Relaxed structures from a DFT study of these cases:
- an O vacancy near the interface of amorphous HfO2 on amorphous InGaZn4O7
- an O vacancy with added H near the interface of amorphous HfO2 on amorphous InGaZn4O7

They can include metastable forms and reference structures, such as a clean host or a free molecule. Learned potentials proposed many of the starting structures, and made any amorphous part.

A periodic cell (Ga11HHf40In11O156Zn44, charge +3), relaxed in r2SCAN:
263
Lattice="11 0 0 0 11 0 0 0 26.5684" pbc="T T T"
O 4.334 8.573 0.176
O 2.924 6.405 0.606
O 10.901 7.127 0.571
In 1.456 2.52 0.889
O 9.668 9.507 0.885
O 6.686 8.972 0.989
Zn 7.306 7.128 1.129
Zn 0.123 10.769 1.104
O 6.144 5.569 1.313
O 1.183 4.474 1.446
O 1.828 9.921 1.435
Zn 5.876 1.797 1.487
Zn 2.808 8.301 1.47
In 7.938 10.49 1.629
O 5.135 10.988 1.594
O 10.825 1.552 2.028
Zn 4.369 5.952 1.96
Zn 3.27 0.007 2.159
Zn 10.113 7.898 2.197
O 7.75 1.415 2.348
O 2.604 1.817 2.476
O 5.36 3.264 2.6
O 8.875 4.09 2.639
Zn 5.486 9.081 2.612
Zn 6.906 4.366 2.678
Ga 9.263 2.329 2.786
O 8.377 7.217 2.795
O 4.181 7.729 2.872
Zn 1.414 5.112 3.21
O 3.39 5.349 3.586
O 0.064 6.439 3.642
O 7.021 9.906 3.617
Zn 0.946 1.773 3.72
In 3.699 3.168 3.756
O 10.228 9.11 3.898
O 3.969 10.484 3.987
In 9.03 5.648 4.105
Zn 5.754 0.203 4.362
O 1.675 3.456 4.428
O 9.916 1.805 4.515
O 2.147 8.267 4.528
Zn 8.183 8.629 4.488
O 7.096 4.792 4.618
Ga 3.571 6.958 4.594
Ga 0.367 7.884 4.747
Zn 10.102 10.87 4.708
O 4.998 1.984 5.023
O 1.229 0.206 5.052
Ga 2.702 9.939 5.128
Zn 6.361 3.265 5.418
O 8.255 7.11 5.679
O 5.034 7.268 5.672
O 10.025 4.861 5.842
Zn 1.008 4.599 5.905
Zn 9.529 2.979 6.105
Zn 6.519 6.048 6.062
O 8.872 10.267 6.091
O 2.361 5.994 6.232
O 5.973 10.75 6.369
Ga 1.148 1.257 6.605
O 0.074 7.834 6.554
O 7.739 2.284 6.728
Zn 5.388 8.881 6.651
Zn 4.659 1.219 6.761
O 3.28 9.34 6.816
Ga 7.663 0.364 6.921
O 0.432 2.895 6.921
O 5.369 4.394 6.866
O 2.829 0.99 7.312
In 9.477 6.455 7.295
Zn 10.185 9.446 7.347
Zn 3.699 5.16 7.386
Zn 1.961 7.549 7.511
O 0.073 0.189 7.677
O 7.689 5.335 7.954
In 6.609 3.474 8.349
O 6.402 8.183 8.262
Ga 2.656 10.335 8.338
O 5.182 1.898 8.537
O 7.657 0.097 8.739
Zn 0.673 3.775 8.704
O 10.767 5.492 8.679
O 2.647 3.996 8.834
O 3.527 6.758 8.761
O 9.431 8.282 8.765
O 1.458 8.99 8.805
Zn 3.321 2.223 9.231
Zn 4.667 8.226 9.257
Ga 0.224 0.804 9.402
In 6.771 6.295 9.525
O 4.227 10.112 9.455
Zn 5.798 0.407 9.597
O 2.052 0.684 9.742
O 10.705 2.482 9.808
In 7.733 9.195 9.778
O 5.412 4.721 10.102
O 7.408 2.868 10.295
In 3.353 5.4 10.348
In 10.955 8.876 10.319
Zn 8.368 1.165 10.436
Ga 10.336 5.868 10.395
O 10.034 10.845 10.41
O 6.071 7.847 10.747
O 8.466 6.027 10.826
O 0.491 7.059 11.134
O 6.927 10.907 11.149
O 4.118 1.768 11.181
Zn 5.634 3.136 11.345
Zn 8.505 4.082 11.312
In 3.286 10.731 11.292
O 8.903 8.752 11.529
O 10.471 4.415 11.593
Zn 10.885 2.467 11.744
O 1.51 9.74 11.766
O 2.458 4.368 11.901
O 3.63 6.813 12.051
Ga 5.162 7.784 12.348
Zn 9.309 10.506 12.317
Zn 2.797 2.55 12.377
Zn 2.004 7.987 12.4
Zn 8.299 7.2 12.533
O 4.591 9.53 12.492
O 9.193 1.521 12.563
Zn 6.286 10.647 12.937
O 1.132 1.646 12.978
Zn 0.102 5.438 13.096
O 8.194 4.021 13.213
O 5.71 3.548 13.279
H 7.256 3.688 13.281
Zn 2.869 5.414 13.415
O 6.427 7.034 13.494
Zn 1.117 10.666 13.697
O 1.311 6.795 13.765
O 10.313 9.851 13.854
O 4.965 0.63 14.008
O 9.534 6.519 13.951
Ga 9.207 2.638 14.116
O 7.393 9.668 14.214
O 3.029 2.891 14.347
Zn 6.044 5.226 14.312
O 2.272 9.186 14.312
Zn 10.771 8.011 14.395
O 10.734 3.945 14.461
Zn 4.063 9.972 14.489
Hf 4.864 2.43 14.839
Hf 1.13 2.427 15.058
O 3.083 5.705 15.235
O 4.561 8.222 15.262
O 10.086 1.484 15.361
Hf 9.005 10.373 15.392
O 1.631 0.575 15.537
Hf 6.692 8.053 15.495
Hf 9.318 5.266 15.584
O 7.406 5.887 15.634
O 8.412 3.433 15.681
Hf 2.497 7.632 15.661
O 5.181 4.328 15.939
O 8.644 8.452 16.112
O 0.539 7.532 16.18
O 7.77 0.704 16.326
O 5.039 1.653 16.625
O 10.551 9.959 16.585
O 1.778 3.462 16.659
O 6.055 9.581 16.823
Hf 3.361 4.79 17.017
O 5.924 7.072 17.17
O 2.767 9.249 17.175
Hf 8.926 2.172 17.293
Hf 1.383 10.713 17.343
O 9.563 6.124 17.38
Hf 6.521 5.172 17.531
O 3.221 6.734 17.55
Hf 10.209 8.132 17.601
Hf 6.119 0.456 17.667
O 10.285 3.671 17.816
Hf 4.638 8.435 17.892
O 10.467 1.128 18.24
O 7.767 3.686 18.184
O 2.169 1.25 18.25
O 4.871 4.524 18.464
Hf 0.934 2.753 18.635
O 7.842 0.953 18.835
O 8.667 8.914 18.824
O 0.246 9.612 18.834
O 4.799 10.301 18.781
O 2.425 4.216 19.018
O 7.494 6.115 19.078
Hf 9.219 4.985 19.233
O 0.506 7.146 19.33
O 5.396 1.782 19.389
Hf 9.503 10.749 19.666
O 5.541 7.891 19.757
Hf 4.245 3.405 20.084
O 0.041 4.47 20.243
Hf 1.656 5.743 20.26
Hf 7.673 7.853 20.266
Hf 4.405 0.14 20.506
O 0.777 2.029 20.536
Hf 1.134 8.861 20.49
O 2.471 10.419 20.503
Hf 7.221 2.11 20.649
O 8.649 3.658 20.631
O 2.724 7.561 20.76
O 9.103 6.52 20.91
O 9.089 1.232 21.011
O 5.895 3.684 21.134
O 3.417 1.804 21.186
O 8.621 9.56 21.2
O 0.01 10.5 21.152
O 3.385 4.914 21.287
O 6.285 0.429 21.356
Hf 10.259 2.852 21.613
Hf 4.664 7.577 21.622
Hf 1.659 0.771 21.904
O 4.589 9.631 21.926
O 0.009 8.123 22.128
O 6.717 8.221 22.166
O 1.179 5.897 22.305
O 5.726 6.057 22.503
Hf 9.922 6.253 22.743
O 7.409 2.474 22.77
Hf 9.864 9.983 22.833
O 1.434 3.155 22.874
Hf 6.357 10.167 22.903
O 10.834 1.161 22.992
O 1.766 9.745 23.045
Hf 6.361 4.223 23.105
O 10.105 4.205 23.082
Hf 2.707 4.568 23.16
O 3.591 7.381 23.366
O 8.076 5.539 23.524
Hf 1.581 7.715 23.477
O 8.177 10.835 23.616
O 4.462 3.545 23.675
O 8.935 8.082 23.662
O 2.357 1.033 23.861
Hf 7.014 7.195 24.08
O 5.615 0.61 24.259
Hf 0.465 2.382 24.597
O 10.972 6.778 24.575
O 5.908 8.899 24.586
Hf 7.644 1.529 24.706
O 10.749 9.711 24.737
O 2.377 5.749 24.773
Hf 4.001 1.922 24.944
Zn 9.09 4.137 24.869
Hf 1.831 10.409 25.048
O 9.473 2.089 25.052
O 7.164 3.599 25.052
O 5.569 6.038 25.143
O 2.122 8.405 25.317
Hf 3.903 7.147 25.457
O 2.336 3.003 25.581
O 10.923 4.126 25.661
Hf 9.835 8.155 25.69
O 3.606 0.071 25.873
O 8.094 7.193 25.897
O 0.79 0.897 26.087
Hf 5.468 10.178 26.21
O 7.21 0.381 26.345
Zn 5.906 4.411 26.328
O 5.094 2.612 26.425
Hf 1.037 5.659 26.38

A periodic cell (Ga11HHf40In11O156Zn44, charge +2, net moment 1 μB), relaxed in r2SCAN:
263
Lattice="11 0 0 0 11 0 0 0 26.5684" pbc="T T T"
O 4.422 8.672 0.07
O 2.995 6.492 0.608
O 10.976 7.173 0.578
In 1.485 2.593 0.86
O 6.792 8.999 0.877
O 9.708 9.533 0.905
Zn 0.106 10.862 1.019
Zn 7.335 7.135 1.112
O 1.897 10.041 1.129
O 6.171 5.581 1.311
Zn 2.87 8.411 1.354
O 5.211 0.015 1.512
Zn 5.885 1.848 1.473
O 1.337 4.548 1.474
In 7.971 10.54 1.612
Zn 4.387 5.945 1.939
Zn 3.327 0.086 2.027
O 10.833 1.618 1.993
Zn 10.131 7.922 2.205
O 7.749 1.47 2.321
O 2.605 1.848 2.457
Zn 5.541 9.149 2.452
O 5.312 3.309 2.575
O 8.86 4.132 2.643
Zn 6.887 4.371 2.686
Ga 9.265 2.374 2.763
O 8.382 7.256 2.791
O 4.233 7.807 2.758
Zn 1.425 5.167 3.261
O 3.407 5.432 3.611
O 7.019 9.94 3.57
Zn 0.946 1.804 3.689
O 0.039 6.447 3.662
In 3.676 3.205 3.763
O 10.258 9.119 3.902
O 3.92 10.508 3.88
In 8.984 5.683 4.115
Zn 5.7 0.184 4.339
O 1.658 3.489 4.428
Ga 3.67 7.105 4.448
O 9.901 1.818 4.485
O 2.154 8.271 4.497
Zn 8.155 8.656 4.475
O 7.04 4.816 4.622
Zn 10.089 10.886 4.674
Ga 0.373 7.878 4.773
O 1.218 0.241 5.016
O 4.956 1.99 5.009
Ga 2.684 9.977 5.068
Zn 6.303 3.287 5.424
O 8.192 7.137 5.676
O 5.008 7.324 5.66
Zn 0.919 4.574 5.93
O 9.939 4.859 5.851
O 8.824 10.283 6.036
Zn 9.465 2.97 6.077
Zn 6.455 6.064 6.085
O 5.917 10.764 6.341
O 2.19 5.912 6.433
Ga 1.112 1.258 6.585
O 10.997 7.829 6.559
O 7.685 2.297 6.708
Zn 5.295 8.906 6.729
Zn 4.609 1.237 6.758
O 3.259 9.446 6.76
Ga 7.609 0.376 6.867
O 0.345 2.867 6.919
O 5.297 4.4 6.879
O 2.779 1.055 7.345
In 9.387 6.454 7.301
Zn 10.088 9.435 7.308
Zn 3.626 5.135 7.456
O 0.071 0.127 7.639
Zn 1.793 7.394 7.651
O 7.587 5.388 7.98
In 6.581 3.488 8.345
O 6.29 8.197 8.327
Ga 2.567 10.302 8.299
O 5.145 1.905 8.559
O 7.619 0.089 8.68
Zn 0.6 3.779 8.686
O 10.674 5.491 8.701
O 9.356 8.285 8.756
O 1.425 8.912 8.834
O 2.55 3.97 8.938
O 3.46 6.723 8.878
Zn 3.222 2.175 9.189
Ga 0.139 0.785 9.357
Zn 4.576 8.205 9.389
O 4.146 10.107 9.419
Zn 5.741 0.328 9.505
In 6.634 6.275 9.6
O 1.945 0.61 9.718
O 10.62 2.466 9.767
In 7.649 9.175 9.777
O 5.3 4.676 10.134
Zn 8.317 1.19 10.312
O 7.375 2.904 10.342
In 10.855 8.828 10.302
Ga 10.179 5.777 10.414
O 9.962 10.85 10.394
In 3.268 5.347 10.451
O 8.345 5.983 10.881
O 5.974 7.826 10.856
O 6.912 10.908 11.076
O 3.921 1.773 11.168
Zn 5.508 2.964 11.16
O 0.37 6.969 11.17
In 3.173 10.7 11.251
O 8.871 8.773 11.524
Zn 8.301 4.101 11.599
Zn 10.778 2.458 11.693
O 10.308 4.373 11.665
O 1.385 9.653 11.756
O 2.245 4.453 12.085
O 3.587 6.759 12.17
Zn 1.93 7.871 12.233
Zn 9.257 10.544 12.289
Zn 2.656 2.591 12.365
O 4.561 9.578 12.374
Zn 8.224 7.242 12.512
Ga 5.093 7.782 12.549
O 9.099 1.556 12.552
Zn 6.316 10.597 12.847
O 1 1.669 12.986
Zn 0.18 5.479 13.004
O 5.637 3.33 13.148
H 6.619 3.226 13.223
O 6.483 6.887 13.457
O 8.038 4.036 13.563
Zn 2.907 5.403 13.603
Zn 1.002 10.706 13.582
O 1.318 6.899 13.837
O 9.572 6.593 13.85
O 10.19 9.937 13.921
O 5.12 0.668 13.95
Ga 9.134 2.634 14.079
O 7.253 9.57 14.246
Zn 6.301 5.062 14.252
O 2.31 9.422 14.287
Zn 4.125 10.085 14.328
O 2.95 2.872 14.354
Zn 10.709 8.086 14.389
O 10.663 3.947 14.491
O 4.592 8.162 14.714
Hf 4.742 2.329 14.96
Hf 1.051 2.448 15.073
O 9.842 1.622 15.448
Hf 9.272 5.308 15.429
Hf 2.579 7.797 15.425
Hf 8.813 10.339 15.436
O 1.366 0.571 15.512
O 3.052 5.784 15.456
Hf 6.561 7.936 15.522
O 7.391 6.01 15.705
O 5.312 4.137 15.8
O 8.556 8.411 16.131
O 8.249 3.741 16.21
O 0.683 8.108 16.172
O 7.558 0.703 16.327
O 4.707 1.335 16.621
O 1.773 3.359 16.727
O 10.265 10.093 16.781
O 5.903 9.315 16.924
O 5.46 6.756 17.039
O 9.903 6.087 17.1
O 2.964 9.024 17.073
Hf 1.34 10.371 17.126
Hf 3.296 4.798 17.211
Hf 8.773 2.111 17.39
Hf 6.662 4.848 17.418
Hf 10.171 8.077 17.572
Hf 5.947 0.274 17.701
O 1.99 0.854 18.194
O 10.248 3.603 18.15
Hf 4.556 8.136 18.154
O 2.975 6.448 18.265
O 10.308 1.112 18.356
O 7.335 3.129 18.42
O 4.884 4.33 18.373
Hf 0.924 2.464 18.602
O 7.742 6.006 18.745
O 7.708 0.614 18.835
O 0.424 9.404 18.803
O 8.77 8.814 18.906
O 4.816 10.07 18.976
O 2.346 4.008 19.125
Hf 9.596 5.226 19.248
O 0.203 6.803 19.215
O 5.269 1.653 19.331
Hf 9.442 10.705 19.643
O 5.633 7.576 19.81
Hf 4.248 3.369 20.091
Hf 1.8 5.808 20.141
Hf 7.694 7.799 20.289
Hf 7.254 2.173 20.405
O 8.682 3.808 20.5
Hf 4.455 0.137 20.608
O 0.694 2.162 20.576
Hf 1.192 9.003 20.597
O 2.75 7.667 20.67
O 2.483 10.512 20.668
O 9.039 1.271 20.849
O 10.987 4.774 20.782
O 9.013 6.535 20.961
O 5.925 3.618 21.109
O 10.926 10.532 21.127
O 3.415 1.851 21.194
O 3.538 5.044 21.195
O 8.409 9.641 21.271
O 6.284 0.611 21.431
Hf 10.059 2.865 21.632
Hf 4.732 7.512 21.693
Hf 1.651 0.928 21.947
O 4.781 9.573 21.896
O 6.767 8.083 22.144
O 10.989 8.067 22.083
O 1.424 6 22.331
Hf 10.2 6.011 22.535
O 5.755 6.004 22.619
O 7.818 2.633 22.666
Hf 6.688 10.122 22.725
O 1.718 3.202 22.924
Hf 9.985 9.98 22.942
O 10.863 1.253 23.005
Hf 6.556 4.2 23.017
O 1.595 9.769 23.028
Hf 2.916 4.669 23.135
O 10.316 4.057 23.262
O 8.281 5.585 23.438
O 3.612 7.441 23.376
Hf 1.572 7.753 23.511
O 8.352 -0.001 23.567
O 4.634 3.571 23.638
O 2.446 0.996 23.846
O 8.884 8.369 23.803
Hf 7.149 7.182 24.115
O 5.766 0.673 24.222
O 10.96 6.79 24.497
O 6.122 8.98 24.483
Hf 0.523 2.537 24.562
Hf 7.755 1.587 24.685
O 2.453 5.756 24.796
O 10.807 9.778 24.834
Hf 4.102 1.958 24.877
O 7.222 3.672 24.988
Zn 9.154 4.233 24.965
O 9.546 2.181 25.144
Hf 1.898 10.474 25.142
O 5.651 6.162 25.225
O 2.145 8.433 25.326
Hf 3.957 7.192 25.449
O 2.424 3.012 25.574
Hf 9.868 8.176 25.698
O 3.729 0.127 25.818
O 10.995 4.181 25.781
O 8.217 7.054 25.917
O 0.831 0.99 26.054
Hf 5.61 10.248 26.055
O 7.342 0.42 26.306
Zn 5.949 4.455 26.283
O 5.177 2.651 26.384
Hf 1.125 5.718 26.412

A periodic cell (Ga11HHf40In11O156Zn44, charge +2, net moment 1 μB), relaxed in r2SCAN:
263
Lattice="11 0 0 0 11 0 0 0 26.5684" pbc="T T T"
O 4.42 8.657 0.049
O 2.976 6.493 0.608
O 10.963 7.164 0.572
In 1.475 2.598 0.83
O 6.783 9.003 0.884
O 9.708 9.53 0.92
Zn 0.1 10.865 1.02
Zn 7.325 7.141 1.109
O 1.887 10.042 1.172
O 6.168 5.578 1.314
Zn 2.862 8.415 1.321
Zn 5.878 1.851 1.45
O 5.196 0.02 1.493
O 1.31 4.547 1.468
In 7.969 10.552 1.59
Zn 4.387 5.976 1.925
Zn 3.321 0.104 2.026
O 10.827 1.629 2.003
Zn 10.132 7.936 2.199
O 7.752 1.481 2.308
O 2.599 1.875 2.446
Zn 5.533 9.189 2.447
O 5.331 3.3 2.588
O 8.853 4.149 2.678
Zn 6.882 4.389 2.706
Ga 9.26 2.388 2.765
O 8.383 7.271 2.799
O 4.234 7.836 2.752
Zn 1.429 5.191 3.244
O 3.41 5.465 3.614
O 7.019 9.97 3.577
Zn 0.948 1.84 3.68
In 3.679 3.227 3.749
O 0.05 6.476 3.678
O 10.25 9.148 3.924
O 3.935 10.554 3.894
In 8.985 5.71 4.134
Zn 5.717 0.227 4.352
O 1.666 3.517 4.441
Ga 3.685 7.147 4.437
Zn 8.155 8.668 4.444
O 9.9 1.859 4.499
O 2.166 8.31 4.53
O 7.029 4.867 4.643
Zn 10.089 10.925 4.673
Ga 0.38 7.913 4.785
O 1.229 0.289 5.029
O 4.963 2.039 5.024
Ga 2.695 10.023 5.078
Zn 6.296 3.345 5.469
O 8.204 7.184 5.692
O 5.006 7.375 5.673
Zn 0.92 4.609 5.94
O 9.94 4.907 5.876
Zn 9.461 3.018 6.088
Zn 6.461 6.12 6.109
O 8.85 10.385 6.076
O 5.946 10.829 6.364
O 2.177 5.948 6.467
Ga 1.126 1.313 6.593
O 0.016 7.885 6.577
O 7.679 2.386 6.745
Zn 5.312 8.97 6.726
Zn 4.614 1.284 6.764
O 3.28 9.527 6.777
Ga 7.627 0.47 6.902
O 0.341 2.91 6.944
O 5.29 4.457 6.911
In 9.393 6.508 7.329
Zn 10.104 9.504 7.308
O 2.79 1.134 7.367
Zn 3.63 5.205 7.471
O 0.153 0.156 7.68
Zn 1.811 7.461 7.658
O 7.563 5.466 8.014
O 6.306 8.277 8.329
Ga 2.58 10.389 8.316
In 6.532 3.583 8.433
O 5.149 1.965 8.554
O 7.667 0.205 8.715
Zn 0.574 3.815 8.723
O 10.647 5.521 8.735
O 9.37 8.338 8.737
O 3.472 6.79 8.88
O 1.489 8.97 8.868
O 2.532 4.026 8.991
Zn 3.266 2.254 9.231
Ga 0.163 0.853 9.391
Zn 4.586 8.28 9.389
O 4.158 10.184 9.438
Zn 5.747 0.423 9.527
In 6.665 6.372 9.653
O 1.977 0.702 9.761
O 10.582 2.507 9.81
In 7.681 9.259 9.757
O 5.3 4.772 10.111
In 10.9 8.867 10.283
Zn 8.271 1.281 10.412
O 7.318 3.013 10.438
O 10.05 10.821 10.381
In 3.253 5.421 10.463
Ga 10.235 5.83 10.474
O 8.386 6.041 10.898
O 5.973 7.943 10.855
O 6.884 10.907 11.046
O 0.492 7.032 11.083
O 3.997 1.863 11.212
In 3.206 10.793 11.276
Zn 5.528 3.225 11.413
O 8.904 8.793 11.485
Zn 8.372 4.179 11.642
O 10.393 4.456 11.719
Zn 10.703 2.521 11.776
O 1.504 9.699 11.886
O 3.678 6.776 12.139
Zn 2.018 7.856 12.148
O 2.263 4.546 12.163
Zn 2.628 2.65 12.316
Zn 9.335 10.537 12.25
O 9.029 1.508 12.38
Zn 8.283 7.315 12.548
O 4.522 9.679 12.462
Ga 5.111 7.878 12.576
Zn 6.358 10.593 12.823
O 1.006 1.699 12.942
Zn 0.506 5.405 13.081
O 5.152 3.922 13.234
O 6.533 6.995 13.423
O 8.17 4.081 13.574
Zn 3.523 5.171 13.578
Zn 1.031 10.763 13.654
O 9.576 6.597 13.848
O 1.389 7.091 13.797
O 10.22 9.903 13.884
O 5.338 0.708 14.029
Ga 8.3 2.256 13.986
Zn 6.474 5.072 14.037
O 7.269 9.555 14.214
O 2.981 2.749 14.318
Zn 10.735 8.043 14.351
Zn 4.173 10.179 14.461
O 10.921 4.178 14.607
O 4.545 8.169 14.636
O 2.309 9.764 14.806
Hf 4.803 2.409 14.944
Hf 1.102 2.594 15.009
O 9.38 1.508 15.333
Hf 9.283 5.206 15.331
H 6.709 0.614 15.413
O 3.077 5.724 15.406
Hf 2.602 7.713 15.403
Hf 8.852 10.276 15.366
Hf 6.544 7.885 15.531
O 0.955 0.767 15.586
O 7.314 5.942 15.626
O 5.161 4.062 16.038
O 0.677 8.031 16.145
O 8.489 8.369 16.133
O 7.257 0.521 16.227
O 8.174 3.743 16.241
O 4.651 1.247 16.541
O 1.871 3.312 16.741
O 10.242 10.007 16.725
O 5.798 9.255 16.924
Hf 1.349 10.275 16.908
O 5.437 6.704 17.025
O 9.844 6.017 17.059
O 2.938 8.833 17.137
Hf 3.372 4.719 17.2
Hf 8.765 2.123 17.368
Hf 6.646 4.829 17.415
Hf 10.164 7.993 17.529
Hf 5.786 0.212 17.767
O 1.995 0.706 18.097
O 10.234 3.509 18.078
Hf 4.51 8.045 18.178
O 10.284 1.048 18.286
O 2.977 6.344 18.299
O 7.302 3.07 18.417
Hf 0.963 2.322 18.51
O 4.913 4.359 18.511
O 7.689 0.546 18.686
O 0.447 9.347 18.69
O 7.749 5.982 18.751
O 8.791 8.748 18.895
O 4.735 9.986 19.022
O 2.354 3.899 19.141
Hf 9.608 5.171 19.197
O 0.2 6.746 19.18
O 5.216 1.587 19.335
Hf 9.433 10.658 19.569
O 5.644 7.51 19.823
Hf 4.221 3.328 20.119
Hf 1.817 5.733 20.099
Hf 7.702 7.724 20.262
Hf 7.242 2.132 20.372
O 0.697 2.067 20.503
O 8.687 3.753 20.453
Hf 1.169 8.933 20.479
Hf 4.431 0.07 20.656
O 10.999 4.706 20.731
O 2.746 7.615 20.651
O 2.465 10.432 20.678
O 9.023 1.224 20.772
O 9.026 6.464 20.946
O 5.924 3.547 21.123
O 10.911 10.456 21.058
O 3.408 1.773 21.236
O 3.531 5.005 21.214
O 8.399 9.592 21.247
O 6.302 0.539 21.392
Hf 10.08 2.815 21.565
Hf 4.736 7.45 21.686
Hf 1.628 0.861 21.922
O 4.788 9.512 21.921
O 0.002 8.026 22.037
O 6.779 8.013 22.132
O 1.408 5.955 22.325
Hf 10.209 5.963 22.511
O 7.823 2.584 22.646
O 5.749 5.954 22.64
Hf 6.729 10.048 22.679
O 1.683 3.167 22.874
Hf 10.001 9.927 22.9
O 10.835 1.209 22.954
Hf 6.546 4.145 23.011
Hf 2.884 4.621 23.141
O 1.526 9.772 23.055
O 10.305 4.005 23.213
O 3.606 7.424 23.369
O 8.284 5.536 23.454
Hf 1.571 7.731 23.474
O 8.36 10.946 23.544
O 4.613 3.535 23.624
O 2.399 0.988 23.845
O 8.898 8.317 23.77
Hf 7.15 7.141 24.108
O 5.753 0.672 24.223
Hf 0.507 2.505 24.521
O 10.966 6.776 24.485
O 6.153 8.962 24.471
Hf 7.761 1.544 24.638
O 2.448 5.738 24.794
O 10.762 9.784 24.843
Hf 4.088 1.928 24.865
Zn 9.139 4.195 24.925
O 7.193 3.616 24.981
O 9.543 2.157 25.123
Hf 1.861 10.457 25.125
O 5.642 6.149 25.238
O 2.125 8.417 25.307
Hf 3.943 7.173 25.435
O 2.398 3.012 25.529
O 10.986 4.167 25.747
Hf 9.866 8.161 25.677
O 3.71 0.093 25.795
O 8.206 7.059 25.919
Hf 5.604 10.233 26.024
O 0.82 0.983 26.062
O 7.33 0.413 26.291
Zn 5.93 4.438 26.275
O 5.107 2.66 26.398
Hf 1.104 5.709 26.389
